Relaxed surfaces of LiMoOF4Br (P1)

Miller indices refer to the conventional cell with roughly a = 5.0 Å, b = 6.8 Å, c = 9.9 Å, alpha = 88.8°, beta = 89.0°, gamma = 134.0°. A slab's termination, or an adsorbate's site, needn't be the most stable one. Unless it was free, the lattice is the bulk crystal's, which may come from another functional.

A (1-11) slab (6 Br, 24 F, 6 Li, 6 Mo and 6 O atoms), relaxed in r2SCAN+rVV10 with the first 16 atoms held:
48
Lattice="4.7071 0 0 0.1281 10.849 0 0 0 26.7641" pbc="T T F"
Br 3.952 9.156 11.732
F 1.611 2.713 11.946
Li 0.271 5.825 11.916
F 3.835 4.037 11.993
O 1.573 7.346 12.481
F 3.701 1.695 13.17
Mo 2.799 3.27 13.44
F 1.578 4.775 13.434
F 3.889 6.541 13.475
Mo 2.691 8.113 13.486
Br 1.601 10.213 13.913
F 1.64 2.441 14.602
O 3.829 3.989 14.561
Li 0.569 5.569 15.032
F 1.671 7.298 15.013
F 3.919 8.532 14.975
Br 3.85 6.308 7.04
F 1.008 1.218 7.284
F 3.252 2.18 7.478
Li 0.228 2.97 7.799
F 3.287 10.361 7.848
O 1.468 4.726 8.068
Mo 2.389 0.951 8.668
Mo 2.576 5.607 8.988
F 3.775 4.066 9.214
Br 1.529 7.752 9.182
F 1.272 2.449 9.318
F 1.343 10.707 9.575
O 3.473 1.293 9.899
F 3.82 6.219 10.406
F 1.563 5.013 10.59
Li 0.387 3.319 10.698
F 1.72 4.896 16.346
Li 0.496 8.134 16.303
F 3.925 6.197 16.412
Br 3.977 0.764 16.666
O 1.692 9.733 17.129
F 3.986 8.644 17.648
F 1.586 7.002 17.729
F 3.761 3.953 17.757
Mo 2.844 5.537 17.863
Mo 2.879 10.228 18.221
F 1.646 4.737 19.009
O 3.784 6.354 18.999
Li 0.372 8.257 19.184
Br 1.792 1.239 19.368
F 2.106 8.952 19.505
F 4.317 10.043 19.546

A (1-11) slab (6 Br, 24 F, 6 Li, 6 Mo and 6 O atoms), relaxed in r2SCAN+rVV10 with the first 29 atoms held:
48
Lattice="4.7071 0 0 0.1281 10.849 0 0 0 30.7769" pbc="T T F"
Br 3.799 6.888 11.732
F 1.458 0.445 11.946
Li 0.118 3.557 11.916
F 3.682 1.769 11.993
O 1.42 5.078 12.481
F 3.677 10.276 13.17
Mo 2.646 1.002 13.44
F 1.425 2.507 13.434
F 3.737 4.273 13.475
Mo 2.538 5.845 13.486
Br 1.449 7.945 13.913
F 1.487 0.174 14.602
O 3.676 1.721 14.561
Li 0.416 3.301 15.032
F 1.519 5.03 15.013
F 3.766 6.264 14.975
Br 3.952 9.156 16.174
F 1.611 2.713 16.388
F 3.835 4.037 16.435
Li 0.271 5.825 16.359
O 1.573 7.346 16.923
F 3.701 1.695 17.612
Mo 2.799 3.27 17.883
F 1.578 4.775 17.876
F 3.889 6.541 17.918
Mo 2.691 8.113 17.928
Br 1.601 10.213 18.356
F 1.64 2.441 19.045
O 3.829 3.989 19.003
Br 3.71 3.677 7.004
O 1.299 2.244 8.283
Mo 2.478 3.18 9.01
Br 1.45 5.378 9.071
F 3.559 1.613 9.396
F 3.713 3.882 10.397
Li 0.301 1.231 10.661
F 1.436 2.767 10.706
F 1.668 7.286 19.41
F 3.908 8.542 19.439
Li 0.487 5.435 19.492
Li 0.39 7.795 20.715
F 1.713 4.95 20.756
F 3.963 6.268 20.843
F 1.694 7.172 22.018
F 3.719 4.042 22.174
Mo 2.796 5.618 22.312
F 1.546 4.898 23.431
O 3.748 6.421 23.421

A (001) slab (4 Br, 16 F, 4 Li, 4 Mo and 4 O atoms), relaxed in r2SCAN+rVV10 with the first 14 atoms held:
32
Lattice="4.7071 0 0 0.1527 4.9877 0 0 0 31.5412" pbc="T T F"
F 3.554 0.491 11.967
F 1.297 2.11 11.965
Li 0.288 3.895 11.985
F 1.483 4.835 13.125
O 3.548 2.756 13.178
Mo 2.518 1.432 13.308
F 3.42 0.475 14.589
F 1.359 2.09 14.575
Br 1.192 0.077 17.003
Br 3.696 2.641 16.953
Mo 2.434 3.729 18.679
O 1.316 2.485 18.905
F 3.51 0.258 18.982
Li 4.722 1.291 20.003
Br 1.188 0.044 7.33
Br 3.666 2.582 7.278
Mo 2.419 3.681 9.024
O 1.297 2.442 9.244
F 3.5 0.205 9.319
Li 4.7 1.24 10.375
F 3.618 2.95 10.403
F 1.4 4.676 10.426
F 3.638 2.998 20.038
F 1.425 4.723 20.078
F 3.638 0.574 21.624
F 1.375 2.192 21.63
Li 0.355 3.973 21.724
O 3.628 2.844 22.817
F 1.585 4.918 22.775
Mo 2.601 1.52 22.985
F 3.521 0.573 24.245
F 1.445 2.17 24.24

A (1-12) slab (6 Br, 24 F, 6 Li, 6 Mo and 6 O atoms), relaxed in r2SCAN+rVV10 with the first 29 atoms held:
48
Lattice="4.7071 0 0 0.2808 13.8488 0 0 0 29.8923" pbc="T T F"
Li 0.263 2.192 11.566
Li 0.118 5.009 12.013
O 1.42 6.63 12.06
Br 1.449 9.805 12.497
F 3.682 3.339 12.659
Mo 2.538 7.679 12.765
F 1.458 2.07 13.039
F 3.737 6.187 13.26
F 1.425 4.501 13.787
F 3.766 8.553 14.041
Mo 2.646 3.078 14.276
Br 3.952 11.677 14.25
F 3.548 1.499 14.525
F 1.519 7.397 14.473
Li 0.416 5.766 15.046
O 3.676 4.117 15.107
Li 0.271 8.582 15.493
O 1.573 10.203 15.54
F 1.487 2.665 15.642
Br 1.601 13.378 15.977
F 3.835 6.912 16.139
Mo 2.691 11.252 16.245
F 1.611 5.643 16.519
F 3.889 9.76 16.74
F 1.578 8.074 17.267
F 3.919 12.127 17.521
Mo 2.799 6.651 17.756
F 3.701 5.072 18.005
F 1.671 10.97 17.953
Br 3.675 3.395 7.351
Br 1.416 5.699 8.702
O 1.267 2.473 9.039
Mo 2.438 3.609 9.408
F 3.516 2.247 10.294
F 3.686 4.739 10.457
Br 3.792 8 10.722
F 1.401 3.804 11.122
O 3.83 7.69 18.583
Li 0.486 9.199 18.623
Li 0.384 11.838 19.019
F 1.641 6.232 19.105
F 3.957 10.444 19.609
F 1.716 9.172 19.967
F 1.688 11.68 20.447
Mo 2.799 10.307 21.222
F 3.733 8.779 21.597
O 3.753 11.435 21.995
F 1.558 9.989 22.52

A (01-1) slab (6 Br, 24 F, 6 Li, 6 Mo and 6 O atoms), relaxed in r2SCAN+rVV10 with the first 22 atoms held:
48
Lattice="4.99 0 0 0.1993 10.7571 0 0 0 28.2961" pbc="T T F"
F 2.219 5.672 11.516
Li 3.99 2.851 11.643
F 0.454 10.601 11.56
Li 1.324 1.279 12.172
F 4.967 4.388 12.189
F 2.237 3.301 12.606
Br 2.842 8.827 12.554
Mo 1.597 5.052 13.131
F 4.793 1.934 13.292
F 0.668 6.612 13.405
O 2.558 0.848 13.79
O 2.952 5.37 14.077
Br 0.346 9.874 14.581
F 0.688 4.316 14.677
Mo 3.835 1.119 14.859
F 3.148 2.909 15.342
F 2.363 7.74 15.742
F 0.399 1.911 15.786
Li 4.134 4.918 15.869
Li 1.468 3.346 16.398
F 0.121 6.455 16.415
Br 2.787 0.138 16.78
F 2.131 4.131 7.461
Li 3.94 1.261 8.027
F 4.916 2.737 7.958
F 2.17 1.66 8.3
Mo 1.528 3.338 8.997
F 4.588 0.069 9.161
F 0.577 4.84 9.417
O 2.555 9.686 9.559
O 2.892 3.524 9.962
Br 5.067 7.862 10.015
F 0.601 2.405 10.417
Mo 3.849 9.852 10.595
F 3.011 0.918 11.154
F 2.398 5.353 16.878
Mo 1.743 7.145 17.355
F 0.778 8.684 17.646
F 4.998 3.884 17.687
O 2.744 2.776 18.239
O 3.076 7.508 18.294
F 0.867 6.337 18.868
Br 0.278 1.025 19.03
Mo 4.066 3.087 19.232
F 3.407 4.891 19.623
Li 1.692 5.275 20.049
F 0.643 3.877 20.182
Br 3.14 2.444 21.394

A (101) slab (8 Br, 32 F, 8 Li, 8 Mo and 8 O atoms), relaxed in r2SCAN+rVV10 with the first 28 atoms held:
64
Lattice="6.7542 0 0 3.1976 10.2503 0 0 0 28.1427" pbc="T T F"
F 7.438 9.05 11.594
Br 2.809 4.032 11.911
Br 6.189 3.951 11.99
Li 9.436 8.916 12.033
F 4.72 8.86 12.137
Mo 7.843 5.644 12.379
F 4.183 1.249 12.496
Mo 6.114 10.168 12.461
F 2.507 7.011 12.773
F 1.601 1.117 12.909
Li 4.5 6.877 12.864
F 6.5 6.826 13.219
F 9.325 9.485 13.843
O 6.397 9.493 13.977
O 4.504 5.252 14.162
F 8.134 5.286 14.299
F 4.264 7.89 14.871
Br 6.389 2.872 15.187
Br 3.015 2.79 15.266
Li 6.262 7.755 15.309
F 8.301 7.7 15.414
Mo 4.669 4.484 15.656
Mo 2.94 9.008 15.738
F 1.009 0.089 15.773
F 6.087 5.851 16.049
Li 8.08 5.717 16.14
F 8.379 10.208 16.185
F 3.326 5.666 16.496
F 5.603 1.259 7.379
O 4.113 7.679 7.545
Br 6.087 5.333 8.325
F 0.786 0.075 8.442
Br 2.677 5.1 8.56
F 7.833 9.881 8.926
Li 5.81 10.004 8.907
Mo 4.293 6.829 8.964
Mo 6.059 1.035 9.199
F 7.22 2.456 9.313
F 5.768 8.172 9.406
F 4.706 2.199 9.667
Li 7.67 8.154 9.836
F 2.914 7.938 9.853
F 2.534 0.418 10.591
O 6.297 0.285 10.703
O 7.684 6.416 10.887
F 4.611 6.461 10.892
F 6.119 8.384 17.035
O 3.232 8.328 17.25
O 1.365 4.133 17.64
F 4.975 4.15 17.563
F 7.845 6.824 18.08
Li 3.134 6.54 18.24
F 5.108 6.681 18.727
Br 3.324 1.941 18.932
F 7.822 9.323 18.87
Mo 6.552 7.998 18.951
Br 6.725 1.66 19.142
Mo 1.511 3.523 19.215
Li 4.926 4.789 19.281
F 2.994 5.016 19.331
F 5.248 9.204 19.403
F 6.725 4.6 19.761
O 6.925 7.393 20.457
F 1.86 3.684 21.053
